Relaxed structures from a DFT study of Fe on Zn's site at the I2 stacking fault on (0001) in ZnO (P63mc)

They can include metastable forms and reference structures, such as a clean host or a free molecule. Learned potentials proposed many of the starting structures, and made any amorphous part.

A guest at one site (FeO120Zn119, charge +1, net moment 5 μB), relaxed in r2SCAN:
240
Lattice="9.7068 -5.6042 0 0 11.2085 0 -1.6178 -0.934 26.0828" pbc="T T T"
Zn 4.853 -2.802 -0.001
Zn 8.089 -2.802 -0.001
Zn 0 0.001 -0.001
Zn 3.235 -0.001 0
Zn 6.471 -0.001 0
Zn 9.706 0 -0.001
Zn 1.616 2.803 0
Zn 4.853 2.802 0.002
Zn 8.09 2.803 0
Zn 3.234 5.605 0
Zn 6.472 5.605 0
Zn 1.617 8.407 -0.001
O 4.853 -2.802 1.973
O 8.088 -2.802 1.973
O -0.001 0 1.973
O 3.235 0 1.974
O 6.47 0 1.974
O 1.617 2.802 1.974
O 4.852 2.802 1.975
O 8.088 2.802 1.974
O -0.001 5.604 1.973
O 3.234 5.605 1.974
O 6.47 5.605 1.974
O 1.617 8.407 1.973
Zn 6.47 -3.735 2.603
Zn 1.617 -0.934 2.603
Zn 4.852 -0.934 2.603
Zn 8.088 -0.934 2.603
Zn -0.001 1.868 2.603
Zn 3.234 1.868 2.604
Zn 6.47 1.868 2.603
Zn 1.617 4.67 2.604
Zn 4.852 4.671 2.603
Zn 8.088 4.671 2.603
Zn -0.001 7.472 2.603
Zn 3.235 7.473 2.603
O 6.471 -3.736 4.582
O 1.617 -0.933 4.582
O 4.852 -0.934 4.582
O 8.088 -0.934 4.581
O 0 1.868 4.582
O 3.235 1.868 4.583
O 6.47 1.868 4.582
O 1.617 4.67 4.582
O 4.853 4.67 4.582
O 8.089 4.671 4.581
O -0.001 7.472 4.582
O 3.235 7.472 4.581
Zn 4.852 -2.802 5.204
Zn 8.089 -2.802 5.204
Zn 0 0 5.205
Zn 3.235 0 5.206
Zn 6.47 0 5.204
Zn 1.617 2.802 5.206
Zn 4.853 2.802 5.206
Zn 8.088 2.802 5.204
Zn -0.001 5.604 5.204
Zn 3.235 5.604 5.204
Zn 6.47 5.604 5.204
Zn 1.617 8.407 5.204
O 4.853 -2.802 7.187
O 8.09 -2.802 7.187
O 0 0 7.187
O 3.236 0 7.19
O 6.471 0 7.187
O 1.618 2.801 7.189
O 4.853 2.801 7.189
O 8.088 2.802 7.187
O 0 5.603 7.187
O 3.236 5.604 7.187
O 6.471 5.603 7.187
O 1.618 8.407 7.187
Zn 6.471 -3.737 7.8
Zn 1.617 -0.934 7.804
Zn 4.854 -0.934 7.804
Zn 8.089 -0.934 7.803
Zn 0 1.867 7.804
Zn 3.236 1.868 7.807
Zn 6.471 1.867 7.804
Zn 1.618 4.67 7.804
Zn 4.853 4.67 7.804
Zn 8.089 4.67 7.803
Zn 0 7.472 7.8
Zn 3.236 7.472 7.803
O 6.472 -3.737 9.786
O 1.619 -0.933 9.792
O 4.855 -0.934 9.792
O 8.089 -0.934 9.79
O 0.002 1.867 9.792
O 3.237 1.868 9.796
O 6.472 1.867 9.792
O 1.62 4.669 9.792
O 4.854 4.669 9.792
O 8.092 4.67 9.79
O 0.001 7.472 9.786
O 3.237 7.47 9.79
Zn 4.856 -2.804 10.401
Zn 8.089 -2.803 10.4
Zn 0 -0.001 10.405
Zn 3.237 -0.003 10.401
Zn 6.474 -0.001 10.405
Zn 1.617 2.803 10.401
Zn 4.857 2.803 10.402
Zn 8.092 2.801 10.4
Zn 0.001 5.605 10.4
Zn 3.237 5.605 10.405
Zn 6.473 5.605 10.401
Zn 1.618 8.404 10.4
O 4.855 -2.803 12.394
O 8.09 -2.802 12.394
O 0.007 0.003 12.406
O 3.237 0 12.406
O 6.468 0.002 12.407
O 1.62 2.801 12.406
O 4.854 2.801 12.406
O 8.092 2.802 12.393
O 0.001 5.604 12.394
O 3.237 5.598 12.406
O 6.474 5.604 12.394
O 1.62 8.405 12.393
Zn 8.087 -4.668 13.011
Zn 3.238 -1.877 13.009
Zn 6.473 -1.873 13.011
Zn 1.617 0.932 12.988
Zn 4.857 0.932 12.989
Zn 8.095 0.936 13.011
Zn -0.006 3.74 13.009
Zn 3.237 3.739 12.988
Zn 6.48 3.74 13.009
Zn 1.616 6.54 13.011
Zn 4.859 6.54 13.011
Zn 0.002 9.336 13.011
O 8.099 -4.671 15.001
O 3.238 -1.862 15
O 6.47 -1.862 15.002
O 8.083 0.934 15.001
O 1.679 0.968 15.031
O 4.796 0.968 15.031
O 0.008 3.733 15
O 3.237 3.668 15.031
O 6.467 3.733 15
O 1.624 6.532 15.001
O 4.851 6.532 15.001
O 0.006 9.347 15.001
Zn 6.473 -3.736 15.632
Zn 1.618 -0.961 15.643
Zn 4.858 -0.961 15.643
Zn 8.092 -0.935 15.636
Zn -0.023 1.88 15.643
Fe 3.238 1.868 15.643
Zn 6.498 1.879 15.643
Zn 1.597 4.686 15.643
Zn 4.878 4.686 15.643
Zn 8.09 4.669 15.636
Zn 0.002 7.472 15.632
Zn 3.238 7.473 15.636
O 3.237 1.868 17.541
O 6.473 -3.736 17.603
O 1.624 -0.927 17.606
O 4.851 -0.927 17.606
O 8.09 -0.933 17.607
O 0.01 1.868 17.606
O 6.465 1.869 17.606
O 1.623 4.663 17.606
O 4.851 4.663 17.606
O 8.091 4.67 17.607
O 0.002 7.472 17.603
O 3.237 7.471 17.606
Zn 8.088 -4.67 18.251
Zn 3.237 -1.875 18.257
Zn 6.475 -1.871 18.251
Zn 1.596 0.92 18.27
Zn 4.879 0.92 18.27
Zn 8.094 0.934 18.252
Zn -0.004 3.74 18.257
Zn 6.479 3.74 18.258
Zn 3.237 3.764 18.27
Zn 1.618 6.541 18.252
Zn 4.856 6.541 18.251
Zn 0 9.338 18.252
O 8.092 -4.669 20.217
O 3.237 -1.867 20.22
O 6.47 -1.866 20.217
O 1.626 0.938 20.217
O 4.848 0.938 20.217
O 8.088 0.935 20.217
O 0.002 3.736 20.22
O 3.237 3.728 20.217
O 6.471 3.736 20.221
O 1.619 6.536 20.217
O 4.854 6.536 20.217
O 0.003 9.342 20.217
Zn 6.472 -3.736 20.863
Zn 1.619 -0.936 20.869
Zn 4.854 -0.936 20.869
Zn 8.089 -0.933 20.865
Zn -0.001 1.87 20.869
Zn 3.237 1.868 20.884
Zn 6.474 1.87 20.869
Zn 1.617 4.672 20.869
Zn 4.857 4.672 20.869
Zn 8.091 4.671 20.865
Zn 0.001 7.473 20.864
Zn 3.237 7.471 20.865
O 6.471 -3.736 22.83
O 1.618 -0.932 22.833
O 4.853 -0.932 22.833
O 8.089 -0.934 22.832
O 0.001 1.868 22.833
O 3.236 1.868 22.843
O 6.47 1.868 22.834
O 1.619 4.67 22.834
O 4.852 4.67 22.833
O 8.089 4.67 22.832
O 0 7.473 22.831
O 3.236 7.473 22.832
Zn 8.088 -4.67 23.474
Zn 3.236 -1.868 23.476
Zn 6.472 -1.868 23.475
Zn 1.616 0.933 23.481
Zn 4.855 0.933 23.482
Zn 8.09 0.934 23.475
Zn 0 3.737 23.476
Zn 3.236 3.739 23.482
Zn 6.472 3.737 23.476
Zn 1.618 6.539 23.475
Zn 4.854 6.539 23.475
Zn -0.001 9.34 23.475
O 8.088 -4.67 25.444
O 3.235 -1.868 25.445
O 6.471 -1.868 25.444
O 1.617 0.934 25.449
O 4.853 0.934 25.45
O 8.088 0.934 25.445
O -0.001 3.736 25.445
O 3.235 3.737 25.45
O 6.471 3.737 25.445
O 1.617 6.539 25.445
O 4.853 6.539 25.445
O 0 9.341 25.444

A guest at one site (FeO120Zn119, charge +1, net moment 5 μB), relaxed in r2SCAN:
240
Lattice="9.7068 -5.6042 0 0 11.2085 0 -1.6178 -0.934 26.0828" pbc="T T T"
O 4.854 -2.801 1.97
O 8.09 -2.804 1.97
O 0.001 0 1.973
O 3.236 0 1.98
O 6.471 0 1.973
O 1.618 2.802 1.98
O 4.854 2.802 1.98
O 8.088 2.801 1.97
O 0.001 5.604 1.97
O 3.236 5.603 1.973
O 6.47 5.604 1.97
O 1.618 8.407 1.97
Zn 6.472 -3.737 2.58
Zn 1.616 -0.937 2.584
Zn 4.856 -0.937 2.584
Zn 8.09 -0.935 2.579
Zn -0.003 1.867 2.584
Zn 3.236 1.868 2.583
Zn 6.475 1.867 2.584
Zn 1.617 4.673 2.584
Zn 4.854 4.673 2.584
Zn 8.088 4.669 2.579
Zn 0 7.472 2.58
Zn 3.236 7.473 2.579
O 6.472 -3.737 4.568
O 1.621 -0.934 4.579
O 4.852 -0.934 4.58
O 8.089 -0.934 4.567
O 0.003 1.869 4.58
O 3.236 1.868 4.588
O 6.47 1.869 4.58
O 1.618 4.667 4.579
O 4.855 4.667 4.58
O 8.09 4.67 4.567
O 0.001 7.472 4.568
O 3.236 7.471 4.567
Zn 4.854 -2.809 5.182
Zn 8.085 -2.799 5.182
Zn -0.004 -0.003 5.183
Zn 3.236 -0.009 5.159
Zn 6.477 -0.003 5.183
Zn 1.611 2.806 5.159
Zn 4.861 2.806 5.159
Zn 8.095 2.805 5.182
Zn -0.005 5.607 5.182
Zn 3.236 5.609 5.183
Zn 6.477 5.607 5.182
Zn 1.619 8.4 5.182
O 4.849 -2.798 7.167
O 8.097 -2.801 7.167
O 0.007 0.003 7.168
O 6.466 0.003 7.168
O 3.236 0.065 7.196
O 1.676 2.768 7.196
O 4.797 2.768 7.196
O 8.083 2.803 7.168
O 0.003 5.597 7.167
O 3.236 5.596 7.168
O 6.47 5.597 7.167
O 1.623 8.41 7.167
Zn 6.472 -3.737 7.796
Zn 1.597 -0.952 7.807
Zn 4.876 -0.952 7.807
Zn 8.088 -0.934 7.803
Zn -0.024 1.856 7.807
Fe 3.236 1.867 7.8
Zn 6.497 1.856 7.807
Zn 1.615 4.697 7.807
Zn 4.858 4.697 7.807
Zn 8.092 4.671 7.803
Zn 0.001 7.471 7.796
Zn 3.236 7.469 7.803
O 3.236 1.867 9.699
O 6.472 -3.737 9.768
O 1.621 -0.928 9.771
O 4.851 -0.928 9.771
O 8.091 -0.936 9.773
O 0.008 1.866 9.771
O 6.464 1.866 9.771
O 1.623 4.663 9.771
O 4.849 4.663 9.771
O 8.088 4.669 9.773
O 0.001 7.471 9.768
O 3.236 7.473 9.773
Zn 4.856 -2.806 10.419
Zn 8.087 -2.803 10.419
Zn -0.005 -0.004 10.425
Zn 3.236 -0.028 10.433
Zn 6.478 -0.004 10.424
Zn 1.595 2.815 10.433
Zn 4.878 2.815 10.433
Zn 8.093 2.801 10.419
Zn -0.001 5.606 10.419
Zn 3.236 5.61 10.425
Zn 6.473 5.606 10.419
Zn 1.617 8.403 10.419
O 4.854 -2.798 12.389
O 8.093 -2.806 12.389
O -0.001 -0.002 12.392
O 3.236 0.009 12.385
O 6.472 -0.002 12.392
O 1.626 2.797 12.385
O 4.845 2.796 12.385
O 8.085 2.799 12.389
O 0.004 5.601 12.389
O 3.236 5.605 12.392
O 6.467 5.601 12.389
O 1.617 8.41 12.389
Zn 8.085 -4.673 13.04
Zn 3.236 -1.868 13.04
Zn 6.475 -1.871 13.04
Zn 1.612 0.93 13.046
Zn 4.859 0.93 13.046
Zn 8.093 0.931 13.04
Zn 0.001 3.735 13.039
Zn 3.236 3.742 13.046
Zn 6.47 3.735 13.04
Zn 1.618 6.542 13.04
Zn 4.854 6.542 13.04
Zn -0.004 9.337 13.04
O 8.088 -4.672 15.011
O 3.236 -1.866 15.009
O 6.472 -1.869 15.011
O 1.618 0.933 15.013
O 4.853 0.933 15.013
O 8.09 0.932 15.011
O 0.003 3.734 15.009
O 3.236 3.735 15.013
O 6.468 3.734 15.009
O 1.618 6.539 15.011
O 4.853 6.539 15.011
O -0.002 9.339 15.011
Zn 6.471 -3.737 15.655
Zn 1.616 -0.936 15.656
Zn 4.855 -0.936 15.656
Zn 8.091 -0.936 15.654
Zn -0.002 1.867 15.656
Zn 3.235 1.867 15.657
Zn 6.473 1.867 15.656
Zn 1.617 4.671 15.656
Zn 4.853 4.671 15.656
Zn 8.087 4.668 15.654
Zn 0 7.472 15.655
Zn 3.235 7.474 15.654
O 6.471 -3.737 17.626
O 1.617 -0.935 17.625
O 4.853 -0.935 17.626
O 8.09 -0.935 17.624
O 0 1.867 17.625
O 3.235 1.867 17.627
O 6.471 1.867 17.626
O 1.618 4.67 17.625
O 4.853 4.67 17.626
O 8.088 4.669 17.625
O 0 7.472 17.626
O 3.235 7.472 17.625
Zn 8.089 -4.671 18.262
Zn 3.235 -1.868 18.262
Zn 6.472 -1.869 18.262
Zn 1.617 0.933 18.263
Zn 4.853 0.933 18.263
Zn 8.089 0.933 18.262
Zn 0 3.735 18.262
Zn 3.235 3.736 18.263
Zn 6.471 3.735 18.262
Zn 1.618 6.538 18.262
Zn 4.853 6.538 18.262
Zn -0.001 9.34 18.262
O 8.089 -4.671 20.236
O 3.235 -1.868 20.237
O 6.471 -1.868 20.236
O 1.618 0.934 20.237
O 4.853 0.934 20.237
O 8.089 0.933 20.236
O 0 3.735 20.237
O 3.236 3.735 20.237
O 6.471 3.736 20.237
O 1.618 6.538 20.236
O 4.853 6.538 20.236
O 0 9.34 20.236
Zn 6.472 -3.737 20.866
Zn 1.618 -0.934 20.867
Zn 4.854 -0.935 20.866
Zn 8.089 -0.935 20.866
Zn 0 1.867 20.867
Zn 3.235 1.867 20.867
Zn 6.471 1.867 20.866
Zn 1.618 4.67 20.866
Zn 4.853 4.67 20.866
Zn 8.089 4.67 20.866
Zn 0 7.472 20.866
Zn 3.236 7.472 20.866
O 6.472 -3.737 22.845
O 1.618 -0.934 22.846
O 4.853 -0.934 22.845
O 8.09 -0.935 22.845
O 0.001 1.867 22.846
O 3.235 1.867 22.846
O 6.471 1.867 22.845
O 1.618 4.669 22.845
O 4.853 4.669 22.845
O 8.089 4.67 22.845
O 0 7.472 22.845
O 3.235 7.472 22.845
Zn 8.09 -4.671 23.469
Zn 3.235 -1.868 23.469
Zn 6.471 -1.869 23.467
Zn 1.618 0.933 23.472
Zn 4.853 0.934 23.469
Zn 8.089 0.934 23.466
Zn 0 3.735 23.469
Zn 3.235 3.735 23.469
Zn 6.471 3.736 23.467
Zn 1.618 6.538 23.467
Zn 4.853 6.538 23.466
Zn 0 9.34 23.469
O 8.089 0.934 25.449
O 4.854 6.538 25.449
O 8.09 -4.67 25.452
O 3.235 -1.868 25.452
O 6.471 -1.868 25.451
O 1.618 0.934 25.457
O 4.852 0.934 25.452
O 0 3.734 25.452
O 3.236 3.734 25.452
O 6.472 3.736 25.451
O 1.618 6.537 25.451
O 0.001 9.341 25.452
Zn 6.471 -3.737 26.066
Zn -1.617 -0.934 26.068
Zn 1.618 -0.935 26.072
Zn 4.853 -0.934 26.068
Zn 0 1.868 26.072
Zn 3.236 1.868 26.072
Zn 6.471 1.867 26.066
Zn -1.618 4.67 26.065
Zn 1.618 4.669 26.068
Zn 4.854 4.67 26.066
Zn 0 7.472 26.065
Zn 3.236 7.472 26.066

A guest at one site (FeO120Zn119, charge +1, net moment 5 μB), relaxed in r2SCAN:
240
Lattice="9.7068 -5.6042 0 0 11.2085 0 -1.6178 -0.934 26.0828" pbc="T T T"
O 8.093 -2.809 1.949
O 0 0 1.876
O 3.228 0 1.949
O 6.471 0 1.946
O 1.614 2.795 1.948
O 8.093 2.809 1.949
O 3.236 5.604 1.946
O 6.479 5.604 1.949
O 1.614 8.413 1.949
O 4.853 -2.802 1.951
O 4.854 2.802 1.951
O 0 5.603 1.951
Zn 6.466 -3.733 2.6
Zn 1.64 -0.947 2.611
Zn 4.856 -0.934 2.595
Zn 8.087 -0.932 2.595
Zn 0 1.894 2.611
Zn 3.241 1.871 2.601
Zn 6.47 1.865 2.595
Zn 1.619 4.673 2.595
Zn 4.85 4.67 2.595
Zn 8.066 4.657 2.611
Zn 0 7.466 2.601
Zn 3.237 7.47 2.595
O 6.473 -3.736 4.564
O 1.611 -0.929 4.559
O 4.851 -0.933 4.561
O 8.09 -0.936 4.561
O 0 1.86 4.559
O 3.235 1.868 4.564
O 6.474 1.87 4.561
O 1.618 4.668 4.561
O 4.856 4.672 4.561
O 8.097 4.675 4.559
O 0 7.474 4.564
O 3.234 7.474 4.561
Zn 4.853 -2.801 5.208
Zn 8.087 -2.801 5.213
Zn 0 0 5.228
Zn 3.237 0.002 5.213
Zn 6.471 0 5.207
Zn 1.62 2.803 5.213
Zn 4.855 2.803 5.208
Zn 8.09 2.801 5.212
Zn 0 5.604 5.208
Zn 3.236 5.605 5.207
Zn 6.47 5.606 5.212
Zn 1.618 8.405 5.212
O 4.854 -2.802 7.175
O 8.091 -2.803 7.177
O 0 0 7.187
O 3.234 0 7.177
O 6.471 0 7.175
O 1.616 2.802 7.177
O 4.853 2.802 7.176
O 8.089 2.804 7.177
O 0 5.605 7.176
O 3.236 5.605 7.175
O 6.473 5.604 7.177
O 1.618 8.409 7.177
Zn 6.471 -3.736 7.82
Zn 1.62 -0.935 7.827
Zn 4.854 -0.934 7.819
Zn 8.089 -0.933 7.819
Zn 0 1.871 7.827
Zn 3.236 1.869 7.82
Zn 6.471 1.868 7.819
Zn 1.618 4.671 7.819
Zn 4.853 4.67 7.819
Zn 8.087 4.669 7.826
Zn 0 7.472 7.82
Zn 3.236 7.472 7.819
O 6.471 -3.736 9.789
O 1.618 -0.934 9.794
O 4.854 -0.933 9.789
O 8.089 -0.934 9.789
O 0 1.869 9.794
O 3.236 1.869 9.79
O 6.472 1.868 9.789
O 1.618 4.67 9.789
O 4.854 4.671 9.789
O 8.089 4.67 9.794
O 0 7.473 9.79
O 3.236 7.473 9.789
Zn 4.853 -2.801 10.427
Zn 8.088 -2.801 10.429
Zn 0 0 10.432
Zn 3.237 0.001 10.429
Zn 6.472 0 10.427
Zn 1.619 2.803 10.429
Zn 4.854 2.803 10.427
Zn 8.089 2.801 10.43
Zn 0 5.604 10.427
Zn 3.236 5.605 10.427
Zn 6.47 5.605 10.43
Zn 1.618 8.406 10.43
O 4.853 -2.802 12.406
O 8.089 -2.802 12.408
O 0 0 12.41
O 3.236 0.001 12.408
O 6.471 0 12.406
O 1.619 2.803 12.408
O 4.854 2.803 12.406
O 8.089 2.802 12.408
O 0 5.604 12.406
O 3.236 5.605 12.406
O 6.471 5.605 12.408
O 1.617 8.406 12.408
Zn 8.089 -4.67 13.041
Zn 3.235 -1.868 13.039
Zn 6.471 -1.868 13.039
Zn 1.618 0.934 13.04
Zn 4.854 0.935 13.039
Zn 8.089 0.934 13.04
Zn 0 3.736 13.039
Zn 3.237 3.737 13.039
Zn 6.472 3.737 13.04
Zn 1.618 6.538 13.039
Zn 4.853 6.539 13.04
Zn 0 9.34 13.041
O 8.089 -4.671 15.025
O 3.235 -1.868 15.023
O 6.471 -1.868 15.023
O 1.618 0.934 15.024
O 4.854 0.935 15.023
O 8.089 0.934 15.023
O 0 3.736 15.023
O 3.237 3.737 15.023
O 6.472 3.737 15.024
O 1.617 6.539 15.023
O 4.854 6.538 15.023
O -0.001 9.341 15.025
Zn 6.471 -3.736 15.648
Zn 1.617 -0.934 15.648
Zn 4.853 -0.934 15.645
Zn 8.089 -0.934 15.646
Zn 0 1.868 15.648
Zn 3.236 1.868 15.647
Zn 6.472 1.869 15.648
Zn 1.618 4.67 15.645
Zn 4.854 4.67 15.648
Zn 0 7.473 15.648
Zn 3.236 7.472 15.647
Zn 8.089 4.67 15.652
O 6.472 -3.737 17.631
O 1.617 -0.934 17.631
O 4.853 -0.934 17.628
O 8.089 -0.933 17.629
O -0.001 1.867 17.631
O 3.235 1.868 17.63
O 6.472 1.87 17.631
O 1.618 4.67 17.628
O 4.855 4.67 17.631
O 8.089 4.67 17.636
O 0 7.474 17.631
O 3.236 7.472 17.63
Zn 3.236 -1.868 18.244
Zn 6.471 -1.868 18.244
Zn 1.618 0.934 18.247
Zn 4.854 0.934 18.244
Zn 8.089 0.934 18.247
Zn 0 3.736 18.244
Zn 3.236 3.736 18.244
Zn 1.618 6.538 18.244
Zn 4.854 6.538 18.247
Zn 8.089 -4.67 18.251
Zn 6.471 3.736 18.251
Zn 0 9.34 18.251
O 8.089 -4.67 20.241
O 3.235 -1.867 20.231
O 6.471 -1.869 20.231
O 1.617 0.933 20.234
O 4.855 0.934 20.231
O 8.089 0.935 20.234
O 0.001 3.735 20.231
O 3.237 3.737 20.231
O 6.471 3.736 20.241
O 1.617 6.538 20.231
O 4.855 6.538 20.235
O 0 9.34 20.241
Zn 6.469 -3.734 20.845
Zn 1.621 -0.933 20.845
Zn 4.854 -0.934 20.842
Zn 8.089 -0.935 20.84
Zn 0.003 1.87 20.845
Zn 3.237 1.869 20.84
Zn 6.471 1.865 20.846
Zn 1.618 4.67 20.842
Zn 4.85 4.671 20.846
Zn 8.089 4.67 20.844
Zn 0.001 7.469 20.845
Zn 3.235 7.473 20.84
O 6.473 -3.737 22.84
O 1.616 -0.936 22.84
O 4.853 -0.934 22.829
O 8.089 -0.934 22.828
O -0.002 1.867 22.84
O 3.235 1.868 22.828
O 6.471 1.87 22.841
O 1.618 4.67 22.829
O 4.855 4.668 22.841
O 8.089 4.67 22.849
O 0.001 7.474 22.841
O 3.236 7.472 22.828
Zn 8.089 -4.662 23.42
Zn 3.241 -1.871 23.443
Zn 6.471 -1.862 23.443
Zn 1.623 0.937 23.444
Zn 4.848 0.931 23.443
Zn 8.089 0.928 23.444
Zn 0 3.742 23.443
Zn 3.23 3.733 23.443
Zn 6.464 3.732 23.42
Zn 1.623 6.535 23.443
Zn 4.849 6.541 23.444
Zn 0.007 9.336 23.42
O 3.229 -1.87 25.428
O 6.476 -1.873 25.428
O 1.611 0.93 25.428
O 4.855 0.941 25.428
O 8.089 0.941 25.429
O -0.005 3.731 25.428
O 3.243 3.734 25.428
O 1.616 6.545 25.428
O 4.86 6.534 25.429
O 8.089 -4.737 25.456
O 6.529 3.769 25.456
O -0.057 9.373 25.456
Zn 6.449 -3.72 26.068
Zn 1.644 -0.924 26.068
Zn 4.854 -0.934 26.057
Zn 6.468 1.84 26.068
Zn 0.022 1.884 26.068
Zn 3.233 1.867 26.064
Zn -1.617 4.672 26.064
Zn 1.618 4.67 26.057
Zn 4.828 4.68 26.068
Fe 8.089 4.67 26.061
Zn 0.004 7.445 26.068
Zn 3.238 7.471 26.064
